Relaxed surfaces of Cu2CdSiTeSe3 (Cm)

Miller indices refer to the conventional cell with roughly a = 8.3 Å, b = 8.2 Å, c = 6.9 Å, beta = 125.8°. A slab's termination, or an adsorbate's site, needn't be the most stable one. Unless it was free, the lattice is the bulk crystal's, which may come from another functional.

A (001) slab (3 Cd, 6 Cu, 9 Se, 3 Si and 3 Te atoms), relaxed in r2SCAN+rVV10 with the first 13 atoms held:
24
Lattice="5.8155 0 0 -0.0336 5.8154 0 0 0 30.9756" pbc="T T F"
Te 0.067 5.715 11.398
Cu 1.443 1.609 12.722
Cu 4.181 4.363 12.722
Se 2.999 0.229 13.953
Se 5.571 2.815 13.953
Si 4.322 1.485 15.376
Cd 1.289 4.5 15.358
Se 5.582 0.232 16.842
Te 2.922 2.877 16.93
Cu 1.221 1.524 18.254
Cu 4.265 4.585 18.254
Se 0.005 3.205 19.485
Se 2.577 5.792 19.485
Cu 1.479 1.402 8.341
Se 0.087 3.17 8.367
Se 2.84 5.456 8.362
Cd 4.276 1.508 9.771
Si 1.463 4.317 9.832
Se 2.727 3.06 11.31
Cd 4.239 1.563 20.945
Si 1.356 4.435 20.908
Se 2.806 3.369 22.336
Cu 1.384 1.659 22.555
Te 5.671 5.604 22.604

A (11-1) slab (6 Cd, 12 Cu, 18 Se, 6 Si and 6 Te atoms), relaxed in r2SCAN+rVV10 with the first 22 atoms held:
48
Lattice="6.8865 0 0 -2.1208 10.6098 0 0 0 29.7433" pbc="T T F"
Se 3.256 1.564 11.652
Se -1.248 6.869 11.652
Cd 2.032 3.819 12.311
Cd 4.414 9.124 12.311
Se -0.453 3.254 13.13
Se 1.93 8.559 13.13
Cu 3.231 0.167 13.609
Cu 5.614 5.472 13.609
Te 3.262 5.057 14.486
Te -1.242 10.362 14.486
Si 6.489 1.86 14.975
Si 1.986 7.165 14.975
Se 4.261 1.41 15.408
Se -0.242 6.715 15.408
Cu 3.044 3.29 16.304
Cu -1.46 8.595 16.304
Se 0.756 2.723 16.773
Se 3.139 8.028 16.773
Cd -0.468 4.979 17.432
Cd 1.915 10.284 17.432
Se 3.933 4.414 18.251
Se -0.57 9.718 18.251
Se 2.064 2.324 8.132
Se 4.402 7.378 8.069
Cd 0.082 6.747 8.611
Te 5.442 3.865 9.004
Te 1.219 9.36 9.046
Cu 1.015 4.207 9.129
Cu 3.738 9.299 9.181
Si 2.056 0.871 9.783
Si 4.396 5.983 9.867
Se 6.76 0.394 10.425
Se 2.194 5.727 10.493
Cu 5.463 2.358 11.062
Cu 0.924 7.787 11.065
Cu 0.829 1.361 18.773
Cu 3.172 6.639 18.785
Te 5.3 0.906 19.544
Te 0.74 6.272 19.637
Si 3.869 2.918 20.067
Si -0.483 8.5 20.193
Se 4.098 8.082 20.519
Se 1.774 2.405 20.695
Cu 0.192 4.16 20.858
Cu 2.311 9.682 20.961
Cd 4.831 5.864 21.362
Se 5.065 3.483 21.999
Se 0.346 9.272 22.071

A (111) slab (4 Cd, 8 Cu, 12 Se, 4 Si and 4 Te atoms), relaxed in r2SCAN+rVV10 with the first 12 atoms held:
32
Lattice="5.8155 0 0 -2.8889 10.2712 0 0 0 26.5066" pbc="T T F"
Se 3.067 0.799 11.365
Cu 1.567 9.103 11.569
Te -0.134 7.251 11.956
Cd 1.499 5.036 12.406
Se -0.177 2.979 12.758
Cu 1.379 1.153 13.052
Se 3.021 9.432 13.454
Si -1.534 7.587 14.015
Se 3.033 5.699 14.497
Cu 4.422 3.732 14.701
Te 2.721 1.88 15.088
Cd 1.466 9.936 15.538
Se 0.194 9.824 7.303
Se 0.163 6.117 7.954
Si 1.013 8.121 8.359
Te -0.274 2.362 8.676
Cu 1.18 4.359 9.122
Cd 1.452 0.287 9.262
Se 2.839 8.289 9.669
Cu -1.289 6.489 9.816
Se 3.124 4.577 10.369
Si 4.339 2.663 10.855
Se -0.156 7.809 15.855
Cu 1.696 6.134 16.465
Se 0.121 4.131 16.552
Si 1.274 2.202 17.138
Cu -1.966 8.036 17.292
Se 0.196 0.191 17.616
Cd 3.789 4.74 18.01
Cu 4.155 1.241 18.343
Te 2.326 6.886 18.81
Se 2.485 2.581 19.042

A (130) slab (5 Cd, 10 Cu, 15 Se, 5 Si and 5 Te atoms), relaxed in r2SCAN+rVV10 with the first 15 atoms held:
40
Lattice="6.842 0 0 0.4387 10.8107 0 0 0 26.4859" pbc="T T F"
Cd 5.714 3.118 10.941
Te 1.498 3.985 11.296
Cu 0.431 10.064 11.455
Se 2.21 0.181 11.708
Si 1.403 6.308 12.249
Se 3.635 6.838 12.466
Cu 2.42 2.256 12.92
Se 4.637 3.094 13.391
Cd 3.725 9.288 13.47
Te 6.352 10.155 13.825
Cu 4.847 5.423 13.985
Se 7.064 6.351 14.237
Si 5.818 1.668 14.778
Se 1.208 2.198 14.995
Cu 0.431 8.427 15.45
Se 1.205 5.39 7.189
Si 6.447 3.966 7.945
Se 2.47 1.612 8.138
Cu 0.167 1.874 8.461
Te 4.053 8.761 8.505
Cu 2.326 3.95 8.834
Cd 1.75 7.32 8.85
Se 4.686 4.885 9.18
Si 3.345 0.189 9.671
Se 5.627 0.637 9.948
Cu 4.712 7.042 10.284
Se 7.03 7.726 10.891
Se 2.693 9.317 15.945
Cd 1.122 4.647 16.104
Te 3.809 5.535 16.297
Se 4.644 1.564 16.745
Cu 2.138 0.807 16.781
Cu 5.201 3.777 17.345
Si 3.802 7.835 17.414
Se 6.15 8.189 17.635
Cd 6.975 10.729 17.864
Cu 0.918 6.523 18.444
Se 0.218 4.223 18.596
Te 1.468 1.771 19.034
Se 2.686 7.834 19.312

A (31-1) slab (5 Cd, 10 Cu, 15 Se, 5 Si and 5 Te atoms), relaxed in r2SCAN+rVV10 with the first 14 atoms held:
40
Lattice="6.8865 0 0 -0.496 10.6684 0 0 0 26.622" pbc="T T F"
Cd 6.535 5.243 11.183
Se 5.259 9.834 11.38
Cu 0.661 9.225 11.793
Se -0.125 2.814 12.283
Si 2.103 2.273 12.594
Te 0.879 6.985 12.98
Cu 3.231 6.026 13.133
Se 2.047 0.111 13.416
Cd 4.035 9.835 13.729
Se 3.256 3.757 13.926
Cu 5.544 3.148 14.339
Se 4.261 7.406 14.829
Si 6.489 6.865 15.141
Te 5.762 0.909 15.526
Se 4.424 4.62 6.935
Te 5.359 8.505 7.785
Se 6.208 1.523 8.125
Si 6.029 3.778 8.109
Cu 0.37 7.198 8.731
Se 0.952 4.959 8.84
Cu 3.751 4.492 9.183
Cd 1.411 0.528 9.359
Se 1.888 8.776 9.701
Si 4.202 8.355 9.923
Te 3.35 2.275 10.416
Cu 5.797 1.406 10.532
Se 4.06 6.205 10.877
Cu 0.687 10.553 15.707
Se 6.599 4.688 15.913
Cd 2.379 4.152 16.44
Se 0.637 8.296 16.618
Cu 2.939 7.649 16.942
Se 2.379 1.498 17.056
Si 4.508 0.832 17.728
Cu 5.247 4.366 17.812
Cd 5.382 7.53 18.035
Cu 0.588 1.789 18.384
Te 3.257 5.665 18.627
Se 3.662 9.458 18.625
Se 5.435 2.349 19.163

A (110) slab (6 Cd, 12 Cu, 18 Se, 6 Si and 6 Te atoms), relaxed in r2SCAN+rVV10 with the first 22 atoms held:
48
Lattice="6.842 0 0 -1.9882 10.5697 0 0 0 29.9016" pbc="T T F"
Se 4.637 4.465 11.632
Se 0.222 9.749 11.632
Cd 5.714 2.126 12.364
Cd 1.298 7.411 12.364
Te 1.498 2.717 13.091
Te 3.925 8.002 13.091
Cu 2.42 0.422 13.69
Cu 4.847 5.707 13.69
Se 4.637 0.932 14.504
Se 0.222 6.217 14.504
Si 1.403 4.301 15.039
Si 3.83 9.586 15.039
Se 3.635 4.663 15.483
Se -0.781 9.948 15.483
Cu 4.847 2.694 16.14
Cu 0.431 7.979 16.14
Se 0.222 3.387 16.806
Se 2.649 8.672 16.806
Cd 1.298 1.048 17.538
Cd 3.725 6.333 17.538
Te 3.925 1.64 18.265
Te -0.49 6.924 18.265
Te 5.75 3.851 7.748
Te 1.695 9.504 7.678
Cd -0.578 8.444 8.476
Cu 1.989 7.356 8.935
Cu 0.055 2.08 9.123
Se 2.391 2.151 9.17
Se 4.381 7.126 9.391
Si 5.724 5.189 9.747
Si 3.41 0.276 9.89
Se 5.683 0.453 10.34
Se 1.097 5.731 10.322
Cu 2.424 3.746 10.934
Cu 4.886 8.99 10.918
Cu 0.235 4.552 18.955
Cu 2.784 9.868 18.967
Se 2.553 5.124 19.573
Se -1.766 10.416 19.668
Si 3.863 3.333 20.18
Si -0.666 8.413 20.297
Se 1.666 8.536 20.719
Cu 0.591 1.902 20.761
Cu 3.446 6.837 20.844
Se 5.971 3.736 20.895
Cd 3.744 0.389 21.311
Se 2.603 2.522 21.952
Se 5.195 7.619 22.097

A (11-2) slab (4 Cd, 8 Cu, 12 Se, 4 Si and 4 Te atoms), relaxed in r2SCAN+rVV10 with the first 12 atoms held:
32
Lattice="5.8155 0 0 -2.788 10.3875 0 0 0 26.5576" pbc="T T F"
Cd 1.533 2.694 10.978
Se 3.089 4.794 11.411
Cu 1.634 6.639 11.917
Se 2.85 8.718 12.064
Si 4.315 0.151 12.599
Te -0.101 2.157 13.174
Cu 4.372 4.308 13.384
Se 0.245 5.985 13.784
Cd -1.289 8.159 14.075
Se 0.267 10.259 14.508
Cu 1.6 1.717 15.014
Se 2.817 3.796 15.161
Se 3.196 5.384 7.595
Se -2.375 9.826 7.853
Cu 1.462 4.114 8.29
Cd 2.14 7.708 8.453
Se -0.345 2.993 9.024
Cu 4.738 0.285 9.31
Si 4.407 4.997 9.504
Cu -1.728 9.196 10.048
Te -0.105 7.101 10.056
Se 2.949 0.415 10.747
Si 1.483 5.598 15.703
Te 2.807 7.687 16.245
Cu 1.213 9.759 16.685
Se 0.174 0.973 16.837
Cd 4.528 3.339 17.235
Cu -0.881 7.297 17.454
Se 0.365 5.316 17.655
Si 2.082 0.707 18.02
Se 0.041 9.092 18.632
Te 2.899 2.556 19.345

A (31-2) slab (5 Cd, 10 Cu, 15 Se, 5 Si and 5 Te atoms), relaxed in r2SCAN+rVV10 with the first 14 atoms held:
40
Lattice="6.8865 0 0 0.379 10.7484 0 0 0 26.6637" pbc="T T F"
Se 6.014 5.371 11.19
Si 4.784 0.609 11.726
Se 0.125 1.211 11.891
Cu 6.038 7.531 12.245
Cd 0.351 3.702 12.844
Te 1.504 8.314 12.819
Se 2.836 4.589 13.294
Cu 1.722 10.734 13.576
Se 3.631 0.707 13.718
Si 2.78 6.694 14.253
Se 5.008 7.295 14.419
Cu 3.655 2.867 14.773
Te 6.007 3.65 15.346
Cd 5.234 9.786 15.372
Te 6.193 6.929 7.487
Se 0.596 3.263 8.186
Se 1.44 10.267 8.205
Cu 4.018 6.287 8.292
Cd 5.831 1.201 8.652
Cu 6.456 9.078 8.935
Si 0.237 5.278 9.141
Cu 1.334 1.363 9.767
Se 2.349 6.048 9.755
Te 3.665 2.19 10.119
Cd 2.388 8.762 10.153
Se 5.041 9.217 10.81
Cu 3.776 4.593 11.036
Se 0.819 10.673 15.799
Se 1.613 6.714 16.228
Cu 6.086 6.084 16.28
Si 0.303 1.996 16.901
Se 2.608 2.521 16.965
Cd 3.263 5.014 17.359
Cu 1.289 8.869 17.361
Te 3.899 9.525 17.865
Cu 4.288 1.143 17.968
Si 5.807 7.988 18.436
Se 5.441 5.764 18.583
Se 6.232 2.042 18.867
Se 0.605 8.663 19.606

A (010) slab (3 Cd, 6 Cu, 9 Se, 3 Si and 3 Te atoms), relaxed in r2SCAN+rVV10:
24
Lattice="6.842 0 0 -1.9882 6.6687 0 0 0 26.4643" pbc="T T F"
Se 2.449 0.951 7.116
Cu 0.399 0.561 7.907
Te 1.601 4.262 8.78
Si 3.207 0.09 9.012
Se 5.459 0.736 9.255
Cd -0.731 3.231 9.687
Se 2.162 0.857 10.953
Cu 2.126 3.305 11.096
Cu 4.809 6.602 11.079
Se 4.457 4.234 11.427
Te 5.821 0.927 13.232
Si 5.656 3.44 13.232
Se 1.086 3.947 13.232
Cd 1.222 6.604 13.232
Se 4.457 4.234 15.038
Cu 2.126 3.305 15.368
Cu 4.809 6.602 15.385
Se 2.162 0.857 15.512
Cd -0.731 3.231 16.777
Se 5.459 0.736 17.209
Si 3.207 0.09 17.452
Te 1.601 4.262 17.684
Cu 0.399 0.561 18.557
Se 2.449 0.951 19.348

A (001) slab (4 Cd, 8 Cu, 12 Se, 4 Si and 4 Te atoms), relaxed in r2SCAN+rVV10 with the first 10 atoms held:
32
Lattice="5.8155 0 0 -0.0336 5.8154 0 0 0 36.5075" pbc="T T F"
Si 4.322 1.485 15.376
Cd 1.289 4.5 15.358
Se 5.582 0.232 16.842
Te 2.922 2.877 16.93
Cu 1.221 1.524 18.254
Cu 4.265 4.585 18.254
Se 0.005 3.205 19.485
Se 2.577 5.792 19.485
Cd 4.144 1.662 20.889
Si 1.328 4.461 20.908
Cu 1.476 1.41 8.345
Se 0.085 3.18 8.369
Se 2.837 5.464 8.365
Cd 4.28 1.511 9.772
Si 1.459 4.327 9.835
Se 2.723 3.061 11.306
Te 0.068 5.724 11.407
Cu 1.445 1.615 12.725
Cu 4.174 4.36 12.712
Se 2.999 0.228 13.956
Se 5.567 2.82 13.956
Se 2.579 3.2 22.379
Te 5.783 0.044 22.462
Cu 1.296 1.748 23.814
Cu 4.038 4.506 23.761
Se 2.863 0.347 25.02
Se 5.411 2.978 25.017
Si 4.205 1.599 26.435
Cd 1.238 4.539 26.486
Se 5.655 0.539 27.867
Te 2.708 2.765 28.135
Cu 4.205 4.637 28.082
